Relaxed structures from a DFT study of Mn on Ti's site at the prismatic ⟨a⟩ edge dislocation in Ti (P63/mmc)

They can include metastable forms and reference structures, such as a clean host or a free molecule. Learned potentials proposed many of the starting structures, and made any amorphous part.

The defect in the dipole's cell (MnTi647, net moment 3 μB), relaxed in PBEsol with the first 426 atoms held:
648
Lattice="39.0903 0 0 1.3669 30.2865 0 0 0 9.1859" pbc="T T T"
Ti 35.373 1.464 0.001
Ti 38.375 1.549 0.001
Ti 2.349 1.72 0.001
Ti 5.351 1.794 0.001
Ti 8.366 1.8 0.001
Ti 11.387 1.804 0.001
Ti 14.396 1.802 0.001
Ti 36.849 3.979 0.001
Ti 0.764 4.079 0.001
Ti 3.854 4.269 0.001
Ti 6.862 4.295 0.001
Ti 9.87 4.295 0.001
Ti 12.877 4.305 0.001
Ti 38.282 6.525 0.001
Ti 2.228 6.642 0.002
Ti 5.391 6.898 0.001
Ti 8.375 6.884 0.002
Ti 11.351 6.891 0.001
Ti 36.578 9 0.001
Ti 39.423 9.109 0.001
Ti 3.113 9.296 0.001
Ti 5.839 9.607 0.001
Ti 8.523 9.632 0
Ti 11.192 9.638 0.001
Ti 37.869 11.627 0.001
Ti 1.561 11.802 0.001
Ti 4.327 12.024 0.001
Ti 7.117 12.158 0
Ti 9.85 12.176 0
Ti 12.583 12.172 0
Ti 36.386 14.142 0.001
Ti 39.161 14.312 0.001
Ti 2.85 14.49 0
Ti 5.649 14.619 0
Ti 14.035 14.642 0
Ti 8.451 14.713 0
Ti 11.234 14.721 0
Ti 34.924 16.655 0.001
Ti 37.693 16.821 0.001
Ti 1.383 16.986 0.001
Ti 4.19 17.102 0
Ti 15.478 17.134 0
Ti 7.008 17.199 0
Ti 12.66 17.216 0
Ti 9.834 17.254 0
Ti 30.769 19.231 0.002
Ti 33.468 19.152 0.001
Ti 36.209 19.306 0.001
Ti 19.756 19.527 0.001
Ti 38.987 19.47 0.001
Ti 2.712 19.585 0
Ti 16.933 19.626 0.001
Ti 5.546 19.679 0
Ti 8.393 19.742 0
Ti 14.098 19.705 0
Ti 11.25 19.751 0
Ti 34.741 21.741 0.002
Ti 24.06 21.888 0.001
Ti 32.104 21.859 0
Ti 37.467 21.936 0.001
Ti 1.205 22.046 0.001
Ti 21.252 21.999 0.001
Ti 4.048 22.139 0
Ti 18.423 22.095 0.001
Ti 6.919 22.209 0
Ti 9.806 22.24 0
Ti 12.693 22.23 0
Ti 15.567 22.177 0
Ti 26.202 24.34 0.001
Ti 35.342 24.343 0.001
Ti 29.25 24.415 0.001
Ti 32.283 24.418 0.001
Ti 23.085 24.453 0.001
Ti 38.474 24.483 0.001
Ti 2.381 24.583 0.001
Ti 17.145 24.63 0.001
Ti 20.098 24.551 0.001
Ti 5.343 24.656 0.001
Ti 8.299 24.703 0.001
Ti 11.252 24.716 0.001
Ti 14.201 24.69 0
Ti 24.738 26.79 0.001
Ti 27.73 26.785 0.001
Ti 30.761 26.802 0.001
Ti 33.795 26.784 0.001
Ti 36.793 26.791 0.001
Ti 21.702 26.948 0.001
Ti 39.858 26.967 0.001
Ti 3.774 27.076 0.001
Ti 6.763 27.138 0.001
Ti 15.732 27.129 0.001
Ti 18.709 27.059 0.001
Ti 9.754 27.17 0.001
Ti 12.748 27.167 0.001
Ti 32.27 29.225 0.001
Ti 35.273 29.254 0.001
Ti 38.268 29.313 0.001
Ti 2.236 29.48 0.001
Ti 20.234 29.476 0.001
Ti 5.241 29.573 0.001
Ti 8.236 29.614 0.001
Ti 11.249 29.623 0.001
Ti 14.257 29.614 0.001
Ti 17.243 29.571 0.001
Ti 33.896 0.686 2.298
Ti 36.899 0.769 2.298
Ti 0.867 0.935 2.298
Ti 3.864 1.004 2.298
Ti 6.856 1.041 2.298
Ti 9.875 1.048 2.298
Ti 12.889 1.037 2.298
Ti 15.872 0.995 2.297
Ti 35.368 3.178 2.298
Ti 38.373 3.281 2.298
Ti 2.346 3.454 2.298
Ti 5.339 3.489 2.298
Ti 8.357 3.471 2.298
Ti 11.383 3.473 2.298
Ti 14.395 3.491 2.297
Ti 36.776 5.669 2.298
Ti 0.678 5.772 2.298
Ti 3.771 5.925 2.298
Ti 6.843 5.861 2.298
Ti 9.865 5.852 2.298
Ti 12.887 5.869 2.298
Ti 38.002 8.199 2.298
Ti 1.756 8.311 2.298
Ti 7.156 8.42 2.299
Ti 9.861 8.409 2.297
Ti 12.566 8.43 2.298
Ti 4.507 8.522 2.297
Ti 36.501 10.655 2.298
Ti 39.325 10.765 2.298
Ti 3.027 10.933 2.298
Ti 8.491 11.031 2.296
Ti 11.216 11.036 2.297
Ti 5.783 11.106 2.297
Ti 37.844 13.247 2.298
Ti 1.539 13.408 2.297
Ti 4.312 13.583 2.297
Ti 7.101 13.678 2.296
Ti 9.845 13.676 2.296
Ti 12.59 13.691 2.296
Ti 36.382 15.738 2.298
Ti 39.16 15.911 2.297
Ti 2.842 16.089 2.297
Ti 5.642 16.208 2.297
Ti 14.029 16.231 2.296
Ti 8.444 16.283 2.297
Ti 11.225 16.29 2.296
Ti 32.136 18.089 2.298
Ti 34.911 18.2 2.297
Ti 37.671 18.414 2.297
Ti 1.352 18.601 2.297
Ti 4.16 18.729 2.297
Ti 18.306 18.656 2.297
Ti 6.988 18.82 2.297
Ti 12.653 18.835 2.297
Ti 15.484 18.76 2.297
Ti 9.82 18.866 2.297
Ti 28.109 20.615 2.298
Ti 30.764 20.632 2.299
Ti 33.42 20.626 2.297
Ti 25.404 20.86 2.297
Ti 36.125 20.921 2.298
Ti 22.653 21.05 2.297
Ti 38.881 21.12 2.297
Ti 2.621 21.239 2.297
Ti 19.839 21.173 2.297
Ti 5.482 21.335 2.297
Ti 16.987 21.277 2.297
Ti 8.358 21.395 2.297
Ti 11.242 21.402 2.297
Ti 14.12 21.357 2.297
Ti 27.789 23.342 2.298
Ti 30.766 23.388 2.298
Ti 33.743 23.352 2.298
Ti 24.649 23.554 2.298
Ti 36.908 23.605 2.297
Ti 21.61 23.662 2.297
Ti 39.953 23.716 2.297
Ti 3.851 23.811 2.297
Ti 15.668 23.847 2.297
Ti 18.626 23.76 2.297
Ti 6.816 23.886 2.297
Ti 9.772 23.919 2.297
Ti 12.721 23.905 2.297
Ti 26.248 25.973 2.297
Ti 29.251 25.974 2.297
Ti 32.269 25.979 2.297
Ti 35.276 25.988 2.297
Ti 23.175 26.125 2.297
Ti 20.179 26.227 2.297
Ti 38.375 26.168 2.297
Ti 2.291 26.268 2.297
Ti 5.279 26.346 2.297
Ti 17.201 26.312 2.297
Ti 8.265 26.399 2.297
Ti 11.247 26.414 2.297
Ti 14.226 26.38 2.297
Ti 30.754 28.475 2.297
Ti 33.778 28.474 2.297
Ti 36.784 28.528 2.297
Ti 21.695 28.668 2.297
Ti 39.85 28.698 2.297
Ti 3.764 28.789 2.297
Ti 6.75 28.849 2.297
Ti 15.731 28.833 2.297
Ti 18.706 28.764 2.297
Ti 9.744 28.885 2.297
Ti 12.745 28.879 2.297
Ti 35.373 1.464 4.594
Ti 38.375 1.549 4.594
Ti 2.349 1.72 4.594
Ti 5.351 1.794 4.594
Ti 8.366 1.8 4.594
Ti 11.387 1.803 4.594
Ti 14.396 1.802 4.594
Ti 36.849 3.979 4.594
Ti 0.764 4.079 4.594
Ti 3.854 4.269 4.594
Ti 6.862 4.295 4.594
Ti 9.87 4.295 4.594
Ti 12.877 4.305 4.594
Ti 38.282 6.525 4.594
Ti 2.228 6.642 4.595
Ti 5.39 6.898 4.594
Ti 8.375 6.884 4.595
Ti 11.351 6.89 4.594
Ti 36.578 9 4.594
Ti 39.423 9.109 4.594
Ti 3.113 9.296 4.594
Ti 5.839 9.607 4.594
Ti 8.523 9.632 4.593
Ti 11.192 9.638 4.594
Ti 37.869 11.626 4.594
Ti 1.561 11.802 4.594
Ti 4.327 12.024 4.593
Ti 7.117 12.158 4.593
Ti 9.85 12.176 4.593
Ti 12.583 12.172 4.593
Ti 36.386 14.142 4.594
Ti 39.161 14.313 4.594
Ti 2.85 14.49 4.593
Ti 5.649 14.619 4.593
Ti 14.035 14.642 4.593
Ti 8.451 14.714 4.593
Ti 11.234 14.721 4.593
Ti 34.924 16.655 4.594
Ti 37.693 16.821 4.594
Ti 1.383 16.986 4.594
Ti 4.19 17.102 4.593
Ti 15.478 17.134 4.593
Ti 7.008 17.199 4.593
Ti 12.66 17.216 4.593
Ti 9.834 17.254 4.593
Ti 30.769 19.231 4.595
Ti 33.469 19.152 4.594
Ti 36.209 19.306 4.594
Ti 19.756 19.527 4.594
Ti 38.987 19.47 4.594
Ti 2.712 19.585 4.593
Ti 16.933 19.626 4.593
Ti 5.546 19.679 4.593
Ti 8.393 19.742 4.593
Ti 14.098 19.705 4.593
Ti 11.25 19.751 4.593
Ti 26.777 21.735 4.591
Ti 34.741 21.741 4.595
Ti 24.06 21.888 4.594
Ti 29.419 21.854 4.593
Ti 32.104 21.858 4.592
Ti 37.467 21.935 4.594
Ti 1.205 22.046 4.594
Ti 21.252 21.999 4.594
Ti 4.048 22.139 4.593
Ti 18.423 22.095 4.593
Ti 6.919 22.209 4.593
Ti 9.806 22.24 4.593
Ti 12.693 22.23 4.593
Ti 15.567 22.177 4.593
Ti 26.202 24.34 4.594
Ti 35.342 24.343 4.594
Ti 29.249 24.415 4.594
Ti 32.283 24.418 4.594
Ti 23.085 24.453 4.594
Ti 38.474 24.483 4.594
Ti 2.381 24.582 4.593
Ti 17.145 24.63 4.593
Ti 20.098 24.551 4.594
Ti 5.343 24.656 4.594
Ti 8.299 24.703 4.593
Ti 11.252 24.716 4.593
Ti 14.201 24.69 4.593
Ti 24.738 26.79 4.594
Ti 27.73 26.785 4.594
Ti 30.761 26.802 4.594
Ti 33.795 26.784 4.594
Ti 36.793 26.791 4.594
Ti 21.702 26.948 4.594
Ti 39.858 26.967 4.594
Ti 3.774 27.076 4.594
Ti 6.763 27.138 4.594
Ti 15.732 27.129 4.594
Ti 18.709 27.059 4.594
Ti 9.754 27.17 4.594
Ti 12.748 27.167 4.594
Ti 32.27 29.225 4.594
Ti 35.273 29.254 4.594
Ti 38.268 29.313 4.594
Ti 2.236 29.48 4.594
Ti 20.234 29.476 4.594
Ti 5.241 29.573 4.594
Ti 8.236 29.614 4.594
Ti 11.249 29.623 4.594
Ti 14.257 29.615 4.594
Ti 17.243 29.571 4.594
Ti 33.896 0.685 6.891
Ti 36.899 0.769 6.89
Ti 0.867 0.935 6.891
Ti 3.864 1.004 6.89
Ti 6.856 1.041 6.891
Ti 9.875 1.048 6.891
Ti 12.889 1.037 6.89
Ti 15.872 0.995 6.89
Ti 35.368 3.178 6.891
Ti 38.373 3.281 6.891
Ti 2.346 3.454 6.891
Ti 5.339 3.489 6.891
Ti 8.357 3.471 6.891
Ti 11.383 3.473 6.891
Ti 14.395 3.491 6.89
Ti 36.776 5.669 6.891
Ti 0.678 5.773 6.891
Ti 3.771 5.925 6.891
Ti 6.843 5.861 6.89
Ti 9.865 5.852 6.891
Ti 12.887 5.869 6.891
Ti 38.002 8.199 6.891
Ti 1.756 8.311 6.891
Ti 7.156 8.42 6.893
Ti 9.861 8.409 6.89
Ti 12.566 8.43 6.89
Ti 4.507 8.522 6.89
Ti 36.501 10.655 6.891
Ti 39.325 10.765 6.891
Ti 3.027 10.933 6.891
Ti 8.491 11.031 6.889
Ti 11.216 11.037 6.89
Ti 5.783 11.106 6.89
Ti 37.844 13.247 6.891
Ti 1.539 13.408 6.89
Ti 4.312 13.583 6.89
Ti 7.101 13.678 6.889
Ti 9.845 13.676 6.89
Ti 12.59 13.691 6.889
Ti 36.382 15.738 6.891
Ti 39.16 15.911 6.89
Ti 2.842 16.089 6.89
Ti 5.642 16.209 6.89
Ti 14.029 16.231 6.89
Ti 8.444 16.283 6.89
Ti 11.226 16.29 6.89
Ti 32.136 18.089 6.891
Ti 34.912 18.2 6.89
Ti 37.67 18.414 6.89
Ti 1.352 18.601 6.89
Ti 4.16 18.729 6.89
Ti 18.306 18.656 6.89
Ti 6.988 18.82 6.89
Ti 12.653 18.835 6.89
Ti 15.484 18.76 6.89
Ti 9.82 18.866 6.89
Ti 28.108 20.614 6.891
Ti 30.764 20.632 6.891
Ti 33.42 20.626 6.89
Ti 25.404 20.861 6.89
Ti 36.125 20.92 6.891
Ti 22.653 21.05 6.89
Ti 38.881 21.12 6.891
Ti 2.621 21.239 6.89
Ti 19.839 21.173 6.89
Ti 5.482 21.335 6.89
Ti 16.987 21.277 6.89
Ti 8.358 21.395 6.89
Ti 11.242 21.402 6.89
Ti 14.12 21.357 6.89
Ti 27.79 23.342 6.891
Ti 30.766 23.387 6.891
Ti 33.743 23.352 6.891
Ti 24.649 23.554 6.891
Ti 36.907 23.605 6.89
Ti 21.61 23.662 6.89
Ti 39.953 23.716 6.89
Ti 3.851 23.811 6.89
Ti 15.668 23.847 6.89
Ti 18.626 23.76 6.89
Ti 6.816 23.886 6.89
Ti 9.772 23.919 6.89
Ti 12.721 23.905 6.89
Ti 26.248 25.973 6.89
Ti 29.251 25.974 6.89
Ti 32.269 25.979 6.89
Ti 35.276 25.987 6.89
Ti 23.175 26.124 6.89
Ti 20.179 26.227 6.89
Ti 38.375 26.168 6.89
Ti 2.291 26.268 6.89
Ti 5.279 26.346 6.89
Ti 17.201 26.312 6.89
Ti 8.265 26.399 6.89
Ti 11.247 26.414 6.89
Ti 14.226 26.38 6.89
Ti 30.754 28.475 6.89
Ti 33.778 28.474 6.89
Ti 36.784 28.528 6.89
Ti 21.695 28.668 6.89
Ti 39.85 28.698 6.89
Ti 3.764 28.789 6.89
Ti 6.75 28.849 6.89
Ti 15.731 28.832 6.89
Ti 18.706 28.764 6.89
Ti 9.744 28.885 6.89
Ti 12.745 28.879 6.89
Ti 26.777 21.735 9.185
Ti 29.419 21.854 9.185
Ti 26.387 1.42 0.001
Ti 29.38 1.395 0.001
Ti 32.384 1.412 0.001
Ti 23.414 1.478 0.001
Ti 20.429 1.577 0.001
Ti 17.388 1.733 0.001
Ti 24.915 3.938 0.002
Ti 27.878 3.887 0.001
Ti 30.862 3.872 0.001
Ti 33.858 3.911 0.002
Ti 21.942 4.019 0.001
Ti 18.953 4.115 0.001
Ti 15.882 4.29 0.001
Ti 26.367 6.424 0.001
Ti 29.353 6.378 0.001
Ti 32.327 6.379 0.001
Ti 35.3 6.436 0.001
Ti 23.514 6.473 0.001
Ti 20.537 6.582 0.001
Ti 17.49 6.69 0.001
Ti 14.334 6.919 0.001
Ti 27.895 8.932 0.002
Ti 30.809 8.88 0.001
Ti 33.7 8.912 0.001
Mn 25.071 8.961 0.002
Ti 22.278 9.106 0.002
Ti 19.402 9.173 0.001
Ti 16.617 9.344 0.001
Ti 13.88 9.625 0.001
Ti 26.562 11.432 0.001
Ti 29.376 11.413 0.001
Ti 32.221 11.431 0.001
Ti 35.054 11.506 0.001
Ti 23.721 11.551 0.002
Ti 20.938 11.698 0.001
Ti 18.148 11.864 0.001
Ti 15.374 12.056 0.001
Ti 27.986 14 0.002
Ti 30.788 13.966 0.002
Ti 33.585 14.031 0.001
Ti 25.189 14.082 0.002
Ti 22.406 14.228 0.001
Ti 19.621 14.381 0.001
Ti 16.836 14.53 0.001
Ti 26.634 16.622 0.002
Ti 29.406 16.558 0.002
Ti 32.142 16.573 0.002
Ti 23.857 16.756 0.002
Ti 21.085 16.897 0.001
Ti 18.289 17.034 0.001
Ti 28.066 19.147 0.002
Ti 25.329 19.259 0.001
Ti 22.558 19.405 0.001
Ti 29.245 29.227 0.001
Ti 23.263 29.321 0.001
Ti 26.248 29.257 0.001
Ti 24.876 0.681 2.3
Ti 27.874 0.653 2.296
Ti 30.89 0.659 2.298
Ti 21.884 0.763 2.297
Ti 18.856 0.922 2.297
Ti 26.387 3.12 2.298
Ti 29.37 3.113 2.299
Ti 32.371 3.128 2.296
Ti 23.401 3.178 2.295
Ti 20.417 3.296 2.3
Ti 17.38 3.457 2.297
Ti 24.948 5.597 2.318
Ti 27.885 5.587 2.29
Ti 30.843 5.573 2.292
Ti 33.809 5.606 2.297
Ti 22.01 5.699 2.299
Ti 19.032 5.8 2.291
Ti 15.954 5.94 2.296
Ti 29.358 8.047 2.291
Ti 26.458 8.094 2.272
Ti 32.255 8.057 2.299
Ti 35.144 8.111 2.297
Ti 20.815 8.242 2.286
Ti 23.672 8.156 2.262
Ti 17.974 8.352 2.3
Ti 15.221 8.544 2.297
Ti 30.81 10.536 2.297
Ti 25.105 10.564 2.256
Ti 27.964 10.559 2.316
Ti 33.661 10.571 2.297
Ti 22.269 10.72 2.318
Ti 19.467 10.824 2.296
Ti 16.683 10.976 2.296
Ti 13.925 11.123 2.297
Ti 29.376 13.042 2.296
Ti 26.541 13.086 2.292
Ti 32.212 13.051 2.3
Ti 35.033 13.135 2.298
Ti 23.743 13.19 2.296
Ti 20.938 13.327 2.294
Ti 18.158 13.467 2.299
Ti 15.381 13.615 2.297
Ti 30.782 15.542 2.297
Ti 27.976 15.584 2.301
Ti 33.585 15.617 2.297
Ti 25.184 15.689 2.292
Ti 22.401 15.83 2.301
Ti 19.619 15.992 2.296
Ti 16.835 16.132 2.296
Ti 29.407 18.079 2.297
Ti 26.638 18.163 2.297
Ti 23.876 18.343 2.298
Ti 21.103 18.514 2.297
Ti 24.735 28.514 2.297
Ti 27.735 28.468 2.297
Ti 26.395 1.418 4.594
Ti 29.381 1.393 4.594
Ti 32.385 1.413 4.595
Ti 23.409 1.48 4.594
Ti 20.427 1.575 4.594
Ti 17.389 1.732 4.594
Ti 24.911 3.922 4.594
Ti 27.881 3.893 4.595
Ti 30.874 3.871 4.594
Ti 33.861 3.909 4.594
Ti 21.949 4.021 4.594
Ti 18.948 4.121 4.594
Ti 15.878 4.289 4.593
Ti 26.436 6.421 4.594
Ti 29.384 6.361 4.594
Ti 32.332 6.373 4.594
Ti 35.3 6.436 4.594
Ti 23.476 6.5 4.595
Ti 20.499 6.575 4.594
Ti 17.487 6.683 4.594
Ti 14.335 6.919 4.594
Ti 27.927 8.88 4.594
Ti 30.808 8.878 4.594
Ti 33.703 8.913 4.594
Ti 22.229 9.04 4.594
Ti 25.068 8.964 4.595
Ti 19.403 9.175 4.594
Ti 16.613 9.344 4.594
Ti 13.879 9.625 4.594
Ti 29.392 11.425 4.594
Ti 32.226 11.427 4.594
Ti 26.532 11.471 4.595
Ti 35.054 11.506 4.594
Ti 23.754 11.572 4.594
Ti 20.921 11.712 4.594
Ti 18.142 11.86 4.594
Ti 15.374 12.056 4.593
Ti 27.987 13.992 4.595
Ti 30.786 13.972 4.594
Ti 33.586 14.033 4.594
Ti 25.191 14.114 4.595
Ti 22.403 14.216 4.595
Ti 19.624 14.386 4.594
Ti 16.835 14.532 4.593
Ti 26.63 16.628 4.595
Ti 29.409 16.562 4.595
Ti 32.142 16.572 4.595
Ti 23.861 16.756 4.594
Ti 21.082 16.9 4.594
Ti 18.288 17.033 4.594
Ti 28.067 19.148 4.595
Ti 25.329 19.262 4.594
Ti 22.557 19.405 4.594
Ti 29.246 29.228 4.594
Ti 23.264 29.321 4.594
Ti 26.247 29.256 4.594
Ti 24.877 0.681 6.888
Ti 27.874 0.653 6.892
Ti 30.89 0.659 6.891
Ti 21.884 0.763 6.891
Ti 18.856 0.922 6.891
Ti 26.386 3.12 6.891
Ti 29.37 3.113 6.889
Ti 32.371 3.128 6.892
Ti 23.401 3.178 6.894
Ti 20.417 3.296 6.888
Ti 17.38 3.457 6.89
Ti 24.948 5.597 6.871
Ti 27.886 5.587 6.899
Ti 30.842 5.573 6.896
Ti 33.808 5.606 6.892
Ti 22.009 5.699 6.889
Ti 19.032 5.8 6.897
Ti 15.955 5.94 6.891
Ti 29.358 8.046 6.897
Ti 26.458 8.095 6.918
Ti 32.256 8.057 6.889
Ti 35.144 8.111 6.891
Ti 20.815 8.241 6.902
Ti 23.673 8.156 6.928
Ti 17.974 8.352 6.888
Ti 15.221 8.544 6.891
Ti 30.81 10.536 6.891
Ti 25.104 10.565 6.932
Ti 27.964 10.559 6.872
Ti 33.661 10.571 6.892
Ti 22.269 10.721 6.87
Ti 19.468 10.825 6.892
Ti 16.683 10.976 6.891
Ti 13.925 11.123 6.89
Ti 29.376 13.042 6.893
Ti 26.541 13.087 6.896
Ti 32.211 13.051 6.889
Ti 35.033 13.135 6.891
Ti 23.744 13.188 6.893
Ti 20.937 13.327 6.894
Ti 18.158 13.467 6.888
Ti 15.381 13.615 6.889
Ti 30.783 15.542 6.892
Ti 27.976 15.584 6.888
Ti 33.585 15.617 6.891
Ti 25.184 15.69 6.897
Ti 22.401 15.83 6.887
Ti 19.619 15.991 6.891
Ti 16.835 16.132 6.89
Ti 29.407 18.079 6.892
Ti 26.639 18.163 6.892
Ti 23.875 18.343 6.89
Ti 21.103 18.514 6.891
Ti 24.735 28.514 6.891
Ti 27.734 28.468 6.89

The defect in the perfect supercell (MnTi255, net moment 3.1 μB), relaxed in PBEsol with the first 38 atoms held:
256
Lattice="23.2114 0 0 11.6057 20.1017 0 0 0 9.1859" pbc="T T T"
Ti 11.606 1.675 0
Ti 11.606 6.701 0
Ti 10.155 9.213 0
Ti 13.056 9.213 0
Ti 17.409 11.726 0
Ti 29.014 11.726 0
Ti 21.761 14.239 0
Ti 24.662 14.239 0
Ti 23.212 16.751 0
Ti 11.606 3.35 2.297
Ti 11.606 8.376 2.297
Ti 7.254 10.888 2.297
Ti 15.958 10.888 2.297
Ti 20.31 13.401 2.297
Ti 23.212 13.401 2.297
Ti 26.113 13.401 2.297
Ti 21.761 15.914 2.297
Ti 24.662 15.914 2.297
Ti 23.212 18.427 2.297
Ti 11.606 1.675 4.593
Ti 11.606 6.701 4.593
Ti 10.155 9.213 4.593
Ti 13.056 9.213 4.593
Ti 17.409 11.726 4.593
Ti 29.014 11.726 4.593
Ti 21.761 14.239 4.593
Ti 24.662 14.239 4.593
Ti 23.212 16.751 4.593
Ti 11.606 3.35 6.889
Ti 11.606 8.376 6.889
Ti 7.254 10.888 6.889
Ti 15.958 10.888 6.889
Ti 20.31 13.401 6.889
Ti 23.212 13.401 6.889
Ti 26.113 13.401 6.889
Ti 21.761 15.914 6.889
Ti 24.662 15.914 6.889
Ti 23.212 18.427 6.889
Ti 2.864 1.71 0.001
Ti 5.789 1.678 0
Ti 8.696 1.675 0
Ti 14.518 1.676 0
Ti 17.425 1.679 0
Ti 20.353 1.71 -0.001
Mn 23.211 1.676 0
Ti 21.752 4.142 0
Ti 24.673 4.139 -0.001
Ti 4.347 4.185 0.001
Ti 7.253 4.189 0
Ti 10.156 4.186 0
Ti 13.058 4.187 0
Ti 15.961 4.19 0
Ti 18.867 4.185 0
Ti 5.804 6.699 0
Ti 8.704 6.7 0
Ti 14.509 6.701 0
Ti 17.41 6.699 0
Ti 20.316 6.688 0
Ti 23.213 6.675 0
Ti 26.109 6.687 0
Ti 7.253 9.215 0
Ti 15.96 9.214 0
Ti 18.865 9.207 0
Ti 21.762 9.205 0
Ti 24.663 9.205 0
Ti 27.559 9.206 0
Ti 8.704 11.727 0
Ti 11.607 11.727 0
Ti 14.51 11.726 0
Ti 20.311 11.725 0
Ti 23.212 11.724 0
Ti 26.113 11.726 0
Ti 10.159 14.24 0
Ti 13.056 14.24 0
Ti 15.955 14.247 0
Ti 18.859 14.24 0
Ti 27.566 14.241 0
Ti 30.47 14.247 0
Ti 11.607 16.759 0
Ti 14.499 16.762 0.001
Ti 17.402 16.756 0
Ti 20.308 16.753 0
Ti 26.117 16.754 0
Ti 29.024 16.757 0
Ti 31.926 16.763 -0.001
Ti 13.009 19.281 0.001
Ti 15.935 19.279 0
Ti 18.853 19.269 0
Ti 21.76 19.264 0
Ti 24.666 19.265 0
Ti 27.573 19.269 0
Ti 30.491 19.28 0
Ti 33.416 19.28 -0.001
Ti 4.334 0.84 2.291
Ti 7.243 0.838 2.298
Ti 10.151 0.837 2.296
Ti 13.059 0.838 2.296
Ti 15.967 0.838 2.299
Ti 18.877 0.841 2.291
Ti 1.412 0.858 2.268
Ti 21.797 0.857 2.268
Ti 23.21 3.304 2.265
Ti 2.919 3.361 2.313
Ti 5.809 3.352 2.296
Ti 8.705 3.35 2.296
Ti 14.506 3.351 2.296
Ti 17.401 3.352 2.296
Ti 20.292 3.36 2.313
Ti 21.766 5.846 2.292
Ti 24.655 5.845 2.29
Ti 4.357 5.867 2.296
Ti 7.254 5.863 2.298
Ti 10.154 5.862 2.296
Ti 13.055 5.863 2.296
Ti 15.956 5.864 2.298
Ti 18.853 5.867 2.296
Ti 5.803 8.376 2.296
Ti 8.704 8.375 2.296
Ti 14.506 8.376 2.296
Ti 17.406 8.376 2.296
Ti 20.313 8.366 2.299
Ti 23.21 8.365 2.292
Ti 26.107 8.365 2.298
Ti 10.154 10.887 2.296
Ti 13.056 10.887 2.296
Ti 18.86 10.886 2.296
Ti 21.761 10.883 2.296
Ti 24.661 10.883 2.296
Ti 27.561 10.885 2.296
Ti 8.704 13.399 2.296
Ti 11.605 13.398 2.298
Ti 14.507 13.399 2.296
Ti 17.406 13.402 2.296
Ti 29.015 13.402 2.296
Ti 10.153 15.906 2.296
Ti 13.057 15.905 2.296
Ti 15.952 15.921 2.299
Ti 18.855 15.916 2.296
Ti 27.567 15.917 2.296
Ti 30.47 15.921 2.298
Ti 11.606 18.404 2.313
Ti 14.494 18.439 2.292
Ti 17.398 18.431 2.292
Ti 20.305 18.428 2.296
Ti 26.117 18.428 2.296
Ti 29.024 18.432 2.291
Ti 31.927 18.438 2.29
Ti 2.884 1.661 4.593
Ti 5.786 1.677 4.593
Ti 8.699 1.675 4.593
Ti 14.514 1.676 4.593
Ti 17.428 1.678 4.593
Ti 20.331 1.663 4.593
Ti 23.214 1.675 4.593
Ti 4.361 4.193 4.593
Ti 7.256 4.186 4.593
Ti 10.156 4.187 4.593
Ti 13.058 4.187 4.593
Ti 15.958 4.187 4.593
Ti 18.854 4.192 4.593
Ti 21.784 4.179 4.593
Ti 24.641 4.179 4.593
Ti 5.803 6.704 4.593
Ti 8.706 6.701 4.593
Ti 14.507 6.701 4.593
Ti 17.411 6.704 4.593
Ti 20.319 6.685 4.593
Ti 23.213 6.705 4.593
Ti 26.106 6.683 4.593
Ti 7.253 9.214 4.593
Ti 15.96 9.214 4.593
Ti 18.863 9.208 4.593
Ti 21.765 9.212 4.593
Ti 24.66 9.212 4.593
Ti 27.561 9.208 4.593
Ti 8.705 11.727 4.593
Ti 11.607 11.725 4.593
Ti 14.509 11.726 4.593
Ti 20.311 11.725 4.593
Ti 23.212 11.727 4.593
Ti 26.113 11.725 4.593
Ti 10.154 14.238 4.593
Ti 13.06 14.238 4.593
Ti 15.955 14.244 4.593
Ti 18.859 14.24 4.593
Ti 27.566 14.241 4.593
Ti 30.469 14.244 4.593
Ti 11.607 16.742 4.593
Ti 14.497 16.767 4.593
Ti 17.41 16.755 4.593
Ti 20.311 16.752 4.593
Ti 26.114 16.752 4.593
Ti 29.016 16.757 4.593
Ti 31.928 16.766 4.593
Ti 13.06 19.288 4.594
Ti 15.961 19.263 4.593
Ti 18.857 19.263 4.593
Ti 21.76 19.264 4.593
Ti 24.666 19.265 4.593
Ti 27.569 19.263 4.593
Ti 30.464 19.264 4.592
Ti 33.365 19.286 4.592
Ti 4.333 0.84 6.895
Ti 7.243 0.838 6.888
Ti 10.151 0.837 6.89
Ti 13.059 0.838 6.89
Ti 15.967 0.838 6.888
Ti 18.876 0.841 6.895
Ti 1.412 0.859 6.92
Ti 21.798 0.856 6.917
Ti 23.209 3.305 6.919
Ti 2.918 3.36 6.872
Ti 5.809 3.352 6.891
Ti 8.705 3.35 6.89
Ti 14.505 3.351 6.89
Ti 17.401 3.352 6.891
Ti 20.292 3.361 6.873
Ti 21.766 5.846 6.894
Ti 24.655 5.844 6.894
Ti 4.357 5.867 6.89
Ti 7.254 5.863 6.888
Ti 10.154 5.863 6.89
Ti 13.055 5.863 6.89
Ti 15.955 5.864 6.888
Ti 18.853 5.867 6.89
Ti 5.803 8.376 6.891
Ti 8.704 8.375 6.89
Ti 14.506 8.376 6.89
Ti 17.407 8.376 6.89
Ti 20.313 8.367 6.888
Ti 23.211 8.365 6.894
Ti 26.107 8.366 6.888
Ti 10.154 10.887 6.89
Ti 13.056 10.887 6.89
Ti 18.86 10.886 6.89
Ti 21.761 10.883 6.89
Ti 24.661 10.883 6.89
Ti 27.562 10.885 6.89
Ti 8.704 13.399 6.89
Ti 11.605 13.398 6.888
Ti 14.507 13.398 6.891
Ti 17.406 13.403 6.89
Ti 29.015 13.402 6.89
Ti 10.153 15.906 6.89
Ti 13.057 15.905 6.89
Ti 15.951 15.921 6.888
Ti 18.855 15.916 6.89
Ti 27.567 15.917 6.89
Ti 30.47 15.92 6.888
Ti 11.605 18.404 6.873
Ti 14.494 18.439 6.896
Ti 17.398 18.431 6.894
Ti 20.305 18.428 6.89
Ti 26.117 18.428 6.89
Ti 29.024 18.432 6.894
Ti 31.927 18.439 6.894
